Relaxed structures: amorphous Zr62N38

A learned potential made each cell by melting and quenching, and DFT then relaxed it at 0 K.

A cell of the glass, with its volume free (38 N and 62 Zr atoms), relaxed in r2SCAN:
100
Lattice="11.6542 0 0 0 11.6542 0 0 0 11.6542" pbc="T T T"
Zr 2.842 0.484 0.293
N 7.326 9.791 0.301
Zr 2.629 8.952 0.429
Zr 11.066 1.105 0.581
Zr 9.339 5.396 0.59
N 9.971 3.173 0.705
N 7.326 4.001 0.778
Zr 1.129 6.046 0.753
N 10.737 10.509 0.845
N 6 6.6 1.113
Zr 7.598 7.977 1.38
Zr 10.92 8.35 1.386
N 3.384 2.091 1.537
Zr 5.464 2.424 1.567
N 6.813 0.528 1.826
Zr 5.357 10.453 1.797
Zr 8.758 10.829 1.791
Zr 8.384 2.247 1.918
N 3.023 10.636 1.894
N 2.373 7.423 2.007
N 11.069 6.196 2.108
Zr 4.211 6.35 2.294
Zr 0.824 10.75 2.282
Zr 7.06 5.216 2.574
N 9.187 8.74 2.645
Zr 2.54 3.59 2.704
Zr 11.017 3.97 2.652
N 6.96 3.01 3.43
Zr 3.092 9.033 3.396
Zr 3.369 0.562 3.535
Zr 1.342 6.461 3.747
Zr 9.583 6.776 3.678
N 8.69 0.3 3.895
Zr 10.694 1.023 3.905
N 4.939 10.339 3.988
N 3.197 5.127 4.067
Zr 6.511 0.357 4.215
N 5.762 6.067 4.197
Zr 6.233 8.484 4.193
Zr 5.281 3.853 4.466
Zr 9.175 9.79 4.523
N 2.082 10.695 4.512
N 11.147 3.034 4.602
Zr 8.67 3.492 4.717
Zr 0.441 9.21 5.012
N 11.375 7.111 5.145
N 2.346 7.973 5.165
N 8.244 7.927 5.303
Zr 4.044 6.677 5.4
Zr 2.403 3.641 5.644
Zr 11.285 4.93 5.602
N 10.895 11.377 5.717
Zr 7.239 6.109 5.881
Zr 3.969 10.013 6.025
Zr 1.475 0.139 6.167
Zr 8.727 0.562 6.248
N 5.5 8.318 6.17
N 6.683 1.356 6.262
N 4.622 3.58 6.444
Zr 11.204 2.179 6.612
Zr 4.411 1.446 6.75
Zr 9.897 7.408 6.754
Zr 1.39 7.171 6.993
Zr 7.401 9.238 7.11
Zr 6.839 3.339 7.381
Zr 10.586 10.15 7.559
N 3.011 11.522 7.603
N 11.268 5.91 7.722
Zr 9.753 4.337 8.081
Zr 4.89 7.923 8.145
N 8.623 10.961 8.136
Zr 4.418 4.862 8.19
Zr 1.212 4.421 8.295
Zr 6.846 0.567 8.426
Zr 1.976 9.699 8.512
N 11.337 2.748 8.703
N 0.274 11.349 8.739
Zr 1.603 1.298 9.124
N 6.796 8.487 9.088
Zr 9.96 0.914 9.199
Zr 7.408 6.222 9.199
Zr 4.324 10.943 9.303
N 6.336 4.153 9.392
Zr 4.969 2.386 9.827
N 4.975 6.531 9.804
Zr 11.105 6.787 9.799
Zr 2.761 6.696 9.978
Zr 8.39 9.547 10.007
N 9.397 5.056 10.068
N 1.191 5.145 10.382
Zr 7.988 3.197 10.577
Zr 11.31 3.606 10.724
Zr 0.081 10.101 10.69
Zr 5.558 8.355 11.011
N 1.183 1.949 11.192
N 0.753 7.932 11.213
Zr 6.589 0.167 11.303
Zr 5.602 5.07 11.317
Zr 2.669 3.547 11.357
N 4.648 10.434 11.382

A cell of the glass, with its volume free (38 N and 62 Zr atoms), relaxed in r2SCAN:
100
Lattice="11.6341 0 0 0 11.6341 0 0 0 11.6341" pbc="T T T"
N 10.257 9.262 0.134
Zr 8.328 5.467 0.232
Zr 6.89 2.476 0.554
Zr 8.055 9.04 0.597
Zr 2.031 3.355 0.74
N 6.001 0.471 0.993
Zr 9.987 2.44 1.039
Zr 5.481 7.262 1.042
N 1.158 5.582 1.405
Zr 11.088 7.46 1.43
Zr 4.906 10.287 1.401
N 10.022 4.75 1.492
N 3.605 8.054 1.773
N 3.022 11.377 1.867
N 3.733 3.882 2.02
Zr 1.921 9.476 1.986
Zr 10.54 10.525 1.955
Zr 4.36 1.563 2.121
N 7.313 5.943 2.097
N 6.389 8.972 2.344
N 8.376 2.161 2.514
Zr 7.559 11.605 2.479
Zr 5.713 4.565 2.555
Zr 1.297 1.109 2.734
Zr 2.939 6.009 2.729
Zr 0.114 4.35 2.95
N 11.572 8.986 3.05
Zr 8.819 4.672 3.343
Zr 7.373 7.431 3.503
Zr 4.565 8.48 3.838
N 9.527 10.921 3.791
N 3.163 1.302 4.147
Zr 9.888 1.718 4.137
Zr 3.027 3.397 4.202
Zr 6.905 2.359 4.26
N 1.429 5.185 4.352
Zr 1.083 7.769 4.435
Zr 9.736 8.498 4.384
Zr 2.968 10.79 4.373
N 8.858 6.397 4.757
Zr 0.052 10.794 4.812
N 10.327 3.8 4.865
N 3.318 7.161 4.913
Zr 5.088 0.554 5.186
N 6.203 7.745 5.261
Zr 5.287 5.914 5.416
Zr 8.245 11.019 5.444
Zr 10.759 5.851 5.684
N 8.397 1.501 5.926
Zr 2.38 5.62 6.196
N 8.57 8.986 6.315
Zr 2.47 1.334 6.393
Zr 0.154 3.183 6.514
Zr 8.443 3.629 6.542
N 0.81 7.175 6.529
N 2.492 3.467 6.577
N 6.633 4.917 6.838
Zr 5.972 9.117 6.778
Zr 7.986 6.847 6.903
Zr 2.636 8.616 6.881
Zr 4.799 3.506 6.961
Zr 10.912 8.716 7.038
Zr 9.943 0.809 7.401
N 4.589 1.376 7.355
Zr 6.861 1.133 7.732
N 10.274 2.821 8.098
Zr 4.247 11.059 8.121
Zr 0.97 11 8.155
N 4.344 8.798 8.252
Zr 8.37 9.902 8.284
N 1.074 8.964 8.509
Zr 4.168 6.439 8.684
Zr 0.953 6.769 8.744
Zr 9.941 4.9 8.758
Zr 2.281 3.957 8.904
N 8.481 0.25 9.083
N 4.503 4.161 9.13
Zr 6.751 4.407 9.198
N 8.149 6.164 9.41
Zr 4.432 1.901 9.718
Zr 0.197 2.094 9.7
Zr 8.79 2.307 9.795
Zr 6.654 7.751 9.805
N 6.579 1.989 9.961
Zr 9.71 7.622 10.129
N 0.533 11.484 10.17
Zr 3.927 9.149 10.317
N 4.121 11.408 10.259
N 2.301 2.333 10.456
Zr 9.995 11.302 10.608
Zr 6.611 11.376 10.628
Zr 0.621 9.256 10.69
N 4.524 6.876 10.75
N 0.209 7.09 10.836
N 5.883 9.273 11.298
Zr 2.264 0.26 11.383
Zr 4.434 4.618 11.41
Zr 11.392 5.051 11.395
N 6.437 4.547 11.585
Zr 2.363 6.889 11.622

A cell of the glass, with its volume free (38 N and 62 Zr atoms), relaxed in r2SCAN:
100
Lattice="11.7163 0 0 0 11.7163 0 0 0 11.7163" pbc="T T T"
Zr 11.674 0.479 0.159
Zr 4.853 9.271 0.216
N 7.553 0.715 0.281
Zr 10.507 6.747 0.333
N 6.288 5.676 0.427
N 1.034 10.2 0.433
Zr 2.363 5.42 0.58
N 3.292 7.481 0.56
Zr 11.46 3.82 0.747
N 9.418 8.676 0.772
Zr 4.897 3.988 1.017
Zr 8.152 10.524 1.185
Zr 9.047 1.951 1.349
N 6.665 8.815 1.512
Zr 8.238 4.978 1.623
N 2.965 3.223 1.694
Zr 11.167 9.366 1.873
Zr 5.615 6.952 2.006
N 10.429 5.25 2.13
N 10.962 1.988 2.173
Zr 2.196 10.776 2.352
Zr 6.56 1.191 2.49
Zr 1.28 1.968 2.462
N 3.965 5.69 2.63
Zr 2.775 7.764 2.66
Zr 8.476 7.998 2.824
Zr 3.979 1.485 2.945
N 8.536 0.637 3.047
Zr 5.347 10.039 3.038
N 7.225 6.15 3.192
Zr 2.425 4.517 3.517
Zr 11.596 6.472 3.472
Zr 10.616 0.314 3.651
N 10.43 8.313 3.794
Zr 10.733 3.611 3.854
N 4.773 8.209 3.913
N 3.704 11.305 4.096
N 5.669 2.163 4.223
Zr 7.966 10.757 4.443
Zr 4.68 6.232 4.776
Zr 7.974 2.12 4.867
N 0.609 4.93 4.894
Zr 7.964 5.323 4.934
Zr 0.364 9.328 4.987
Zr 1.869 0.617 5.085
Zr 3.341 9.365 5.272
N 3.305 4.717 5.521
Zr 5.247 0.277 5.57
N 9.456 3.604 5.721
N 11.674 11.331 5.679
N 9.068 0.353 5.795
Zr 9.494 7.813 5.787
Zr 6.176 8.739 5.848
Zr 5.004 3.335 5.88
N 6.171 5.137 5.914
Zr 1.973 6.563 6.101
Zr 1.702 3.48 6.305
Zr 10.765 1.641 6.408
N 4.221 7.428 6.523
Zr 10.863 5.083 6.585
N 1.725 8.808 6.641
N 6.736 2.152 6.763
N 6.421 10.547 6.879
Zr 10.026 10.422 7.098
N 1.05 1.567 7.253
Zr 7.692 0.344 7.47
Zr 8.308 3.633 7.659
Zr 5.801 6.275 7.739
Zr 1.137 10.906 7.738
Zr 0.08 8.175 8.036
Zr 2.958 1.366 8.172
Zr 3.247 8.353 8.27
N 10.258 4.572 8.64
Zr 4.956 10.866 8.638
Zr 5.686 2.265 8.728
Zr 7.255 9.061 8.807
Zr 9.089 6.606 8.934
N 8.748 10.689 8.915
Zr 0.22 2.504 9.343
N 1.532 9.412 9.323
N 7.76 2.72 9.531
Zr 3.504 4.414 9.466
N 6.86 6.828 9.545
Zr 0.364 5.532 9.585
N 11.097 7.495 10.017
N 1.377 0.884 10.116
Zr 8.74 0.823 10.203
Zr 6.648 4.618 10.313
Zr 9.397 3.892 10.447
Zr 9.897 9.42 10.367
Zr 4.679 6.799 10.635
Zr 2.482 10.92 10.606
N 1.457 3.976 10.715
N 4.663 10.879 10.728
N 4.953 3.06 10.768
N 10.367 2.074 11.046
Zr 1.414 8.218 11.147
Zr 5.522 0.921 11.415
Zr 2.68 2.323 11.379
Zr 7.588 7.554 11.522

A cell of the glass, with its volume free (38 N and 62 Zr atoms), relaxed in r2SCAN:
100
Lattice="11.6843 0 0 0 11.6843 0 0 0 11.6843" pbc="T T T"
Zr 4.64 6.266 0.048
Zr 4.607 9.122 0.158
N 9.063 9.438 0.255
Zr 0.216 1.496 0.473
Zr 10.737 4.426 0.474
N 0.809 11.078 0.708
Zr 7.494 11.054 0.676
N 2.944 7.42 0.818
Zr 7.627 7.957 0.839
Zr 3.058 2.675 0.875
N 7.376 1.583 1.147
Zr 1.722 9.156 1.244
Zr 7.349 3.989 1.277
Zr 1.689 5.613 1.531
Zr 10.485 10.395 1.618
N 6.424 9.54 1.985
Zr 9.268 1.705 2.362
N 7.223 6.076 2.534
Zr 4.557 10.802 2.545
N 2.542 3.876 2.628
Zr 4.674 4.789 2.578
N 11.457 5.091 2.55
Zr 9.466 6.291 2.583
N 11.288 0.929 2.692
Zr 1.618 0.036 2.834
Zr 6.078 2 2.894
Zr 0.504 3.093 3.049
Zr 3.299 7.643 3.114
N 2.428 9.663 3.201
N 7.871 3.031 3.404
Zr 6.194 7.829 3.576
Zr 7.749 10.515 3.626
N 6.426 0.356 4.128
N 3.378 0.392 4.319
Zr 3.21 2.629 4.327
Zr 0.539 9.106 4.314
N 5.098 3.766 4.422
Zr 7.091 4.791 4.362
N 9.447 5.838 4.607
Zr 10.603 11.678 4.638
Zr 0.009 5.862 4.713
N 1.203 2.583 5.093
N 7.317 8.968 5.141
N 4.238 7.91 5.182
Zr 3.466 9.906 5.151
Zr 7.992 1.844 5.344
Zr 9.384 7.887 5.329
Zr 4.271 5.801 5.398
Zr 5.119 0.443 5.796
N 11.606 7.771 5.968
Zr 1.791 0.556 6.179
Zr 11.102 2.522 6.257
N 7.316 3.75 6.35
Zr 9.278 4.836 6.425
N 1.763 9.965 6.402
Zr 2.153 7.719 6.463
N 3.517 1.893 6.591
Zr 8.136 10.294 6.61
Zr 5.127 3.305 6.706
Zr 5.776 8.498 6.7
N 11.393 0.442 6.833
N 11.456 4.693 6.77
Zr 1.877 3.906 6.998
N 7.281 0.629 7.123
N 4.725 10.463 7.081
Zr 11.475 9.942 7.327
Zr 6.578 5.629 7.658
Zr 0.005 6.623 7.839
Zr 9.449 0.682 7.923
Zr 8.804 7.36 8.306
Zr 7.486 2.803 8.397
N 7.362 9.309 8.396
N 8.513 4.948 8.489
Zr 3.761 5.996 8.481
Zr 3.084 9.97 8.52
Zr 6.188 11.246 8.718
Zr 3.4 1.701 8.834
N 3.287 3.898 8.765
N 5.515 1.94 8.883
Zr 10.459 3.985 8.935
Zr 0.444 1.188 9.067
N 10.656 11.182 9.279
N 5.712 5.872 9.741
Zr 6.193 7.984 9.715
Zr 8.904 10.056 9.877
Zr 5.115 3.847 10.076
N 7.76 0.212 10.229
Zr 1.624 4.061 10.286
Zr 7.895 5.327 10.44
Zr 0.386 10.082 10.412
Zr 2.011 7.376 10.474
N 11.124 2.822 10.59
N 1.973 1.838 10.685
N 7.167 3.284 10.739
N 2.569 9.544 10.69
Zr 8.97 2.01 10.988
Zr 5.916 1.397 11.189
N 0.526 5.875 11.22
Zr 10.602 7.493 11.164
Zr 2.875 11.598 11.385
